Relaxed surfaces of Fe15Rh8B6 (Fm-3m)

Miller indices refer to the conventional cell with roughly a = 11.1 Å. A slab's termination, or an adsorbate's site, needn't be the most stable one. Unless it was free, the lattice is the bulk crystal's, which may come from another functional.

A (111) slab (12 B, 30 Fe and 16 Rh atoms, net moment 84.6 μB), relaxed in RPBE:
58
Lattice="7.836 0 0 -3.918 6.7862 0 0 0 25.5685" pbc="T T F"
Rh -1.919 3.416 7.238
Rh 1.919 3.416 7.238
Rh 0 6.74 7.238
Fe 1.276 0.737 7.619
Fe 6.56 0.737 7.619
Fe 3.918 5.313 7.619
B 0 2.53 7.726
B -1.727 5.521 7.726
B 1.727 5.521 7.726
Fe 3.918 2.262 8.057
Rh 0 4.524 8.705
Fe -1.306 2.298 9.582
Fe 1.306 2.298 9.582
Fe -2.581 4.506 9.582
Fe 2.581 4.506 9.582
Fe -1.275 6.768 9.582
Fe 1.275 6.768 9.582
Fe 0 0 9.753
Rh 3.918 2.262 10.479
Fe 0 4.524 11.169
B 2.147 1.239 11.342
B 5.689 1.239 11.342
B 3.918 4.308 11.342
Fe 0 1.537 11.746
Fe -2.587 6.018 11.746
Fe 2.587 6.018 11.746
Rh 3.918 0.036 12.007
Rh 1.991 3.375 12.007
Rh 5.845 3.375 12.007
Rh 1.991 1.149 13.561
Rh 5.845 1.149 13.561
Rh 3.918 4.488 13.561
Fe 0 2.987 13.822
Fe -1.331 5.293 13.822
Fe 1.331 5.293 13.822
B 3.918 0.217 14.227
B 2.147 3.285 14.227
B 5.689 3.285 14.227
Fe 0 0 14.4
Rh 3.918 2.262 15.09
Fe 0 4.524 15.815
Fe 2.581 0.018 15.986
Fe 5.255 0.018 15.986
Fe 1.306 2.226 15.986
Fe 6.53 2.226 15.986
Fe 2.643 4.542 15.986
Fe 5.193 4.542 15.986
Rh 0 0 16.863
Fe 3.918 2.262 17.511
B 0 1.994 17.842
B -2.191 5.789 17.842
B 2.191 5.789 17.842
Fe -1.276 3.787 17.949
Fe 1.276 3.787 17.949
Fe 0 5.998 17.949
Rh 1.919 1.108 18.331
Rh 5.917 1.108 18.331
Rh 3.918 4.57 18.331

A (111) slab with O added as an adsorbate (12 B, 30 Fe, 1 O and 16 Rh atoms, net moment 85.4 μB), relaxed in RPBE with the first 29 atoms held:
59
Lattice="7.836 0 0 -3.918 6.7862 0 0 0 25.5685" pbc="T T F"
Rh -1.919 3.416 5.988
Rh 1.919 3.416 5.988
Rh 0 6.74 5.988
Fe 1.276 0.737 6.369
Fe 6.56 0.737 6.369
Fe 3.918 5.313 6.369
B 0 2.53 6.476
B -1.727 5.521 6.476
B 1.727 5.521 6.476
Fe 3.918 2.262 6.807
Rh 0 4.524 7.455
Fe -1.306 2.298 8.332
Fe 1.306 2.298 8.332
Fe -2.581 4.506 8.332
Fe 2.581 4.506 8.332
Fe -1.275 6.768 8.332
Fe 1.275 6.768 8.332
Fe 0 0 8.503
Rh 3.918 2.262 9.229
Fe 0 4.524 9.919
B 2.147 1.239 10.092
B 5.689 1.239 10.092
B 3.918 4.308 10.092
Fe 0 1.537 10.496
Fe -2.587 6.018 10.496
Fe 2.587 6.018 10.496
Rh 3.918 0.036 10.757
Rh 1.991 3.375 10.757
Rh 5.845 3.375 10.757
Rh 1.958 1.147 12.303
Rh 5.877 1.147 12.303
Rh 3.918 4.486 12.334
Fe -0.001 2.972 12.571
Fe -1.329 5.281 12.565
Fe 1.328 5.282 12.565
B 3.918 0.238 12.921
B 2.131 3.277 13.005
B 5.702 3.277 13.003
Fe 3.918 6.774 13.219
Rh 3.917 2.229 13.792
Fe 0 4.379 14.576
Fe -1.36 6.735 14.65
Fe 1.358 6.733 14.65
Fe 1.324 2.202 14.825
Fe 6.508 2.199 14.827
Fe 2.63 4.511 14.788
Fe 5.206 4.51 14.788
Rh -0.002 0.011 15.71
Fe 3.92 2.449 16.177
B -2.18 5.729 16.544
B 2.179 5.728 16.541
Fe -0.002 5.778 16.551
B 0.028 1.814 16.812
Fe -1.426 3.706 16.871
Fe 1.424 3.71 16.876
Rh 2.211 0.929 17.043
Rh 5.617 0.921 17.048
Rh 3.918 4.62 17.211
O -0.01 2.695 17.875

A (111) slab (12 B, 30 Fe and 16 Rh atoms, net moment 84.5 μB), relaxed in RPBE with the first 29 atoms held:
58
Lattice="7.836 0 0 -3.918 6.7862 0 0 0 25.5685" pbc="T T F"
Rh -1.919 3.416 5.988
Rh 1.919 3.416 5.988
Rh 0 6.74 5.988
Fe 1.276 0.737 6.369
Fe 6.56 0.737 6.369
Fe 3.918 5.313 6.369
B 0 2.53 6.476
B -1.727 5.521 6.476
B 1.727 5.521 6.476
Fe 3.918 2.262 6.807
Rh 0 4.524 7.455
Fe -1.306 2.298 8.332
Fe 1.306 2.298 8.332
Fe -2.581 4.506 8.332
Fe 2.581 4.506 8.332
Fe -1.275 6.768 8.332
Fe 1.275 6.768 8.332
Fe 0 0 8.503
Rh 3.918 2.262 9.229
Fe 0 4.524 9.919
B 2.147 1.239 10.092
B 5.689 1.239 10.092
B 3.918 4.308 10.092
Fe 0 1.537 10.496
Fe -2.587 6.018 10.496
Fe 2.587 6.018 10.496
Rh 3.918 0.036 10.757
Rh 1.991 3.375 10.757
Rh 5.845 3.375 10.757
Rh 1.983 1.15 12.309
Rh 5.853 1.15 12.309
Rh 3.918 4.48 12.317
Fe 0 2.987 12.571
Fe -1.332 5.293 12.569
Fe 1.332 5.293 12.569
B 3.918 0.23 12.953
B 2.142 3.278 12.984
B 5.694 3.278 12.984
Fe 3.918 6.777 13.159
Rh 3.918 2.247 13.839
Fe 0 4.472 14.565
Fe 2.632 4.514 14.749
Fe 5.204 4.514 14.749
Fe -1.342 6.782 14.714
Fe 1.342 6.782 14.714
Fe 1.305 2.207 14.758
Fe 6.532 2.207 14.758
Rh 3.918 6.746 15.62
Fe 3.919 2.212 16.256
B 0.001 1.925 16.619
B -2.184 5.737 16.578
B 2.186 5.737 16.578
Fe 0.001 5.854 16.634
Fe -1.301 3.688 16.749
Fe 1.303 3.688 16.75
Rh 1.936 1.039 17.088
Rh 5.901 1.04 17.088
Rh 3.919 4.525 17.082
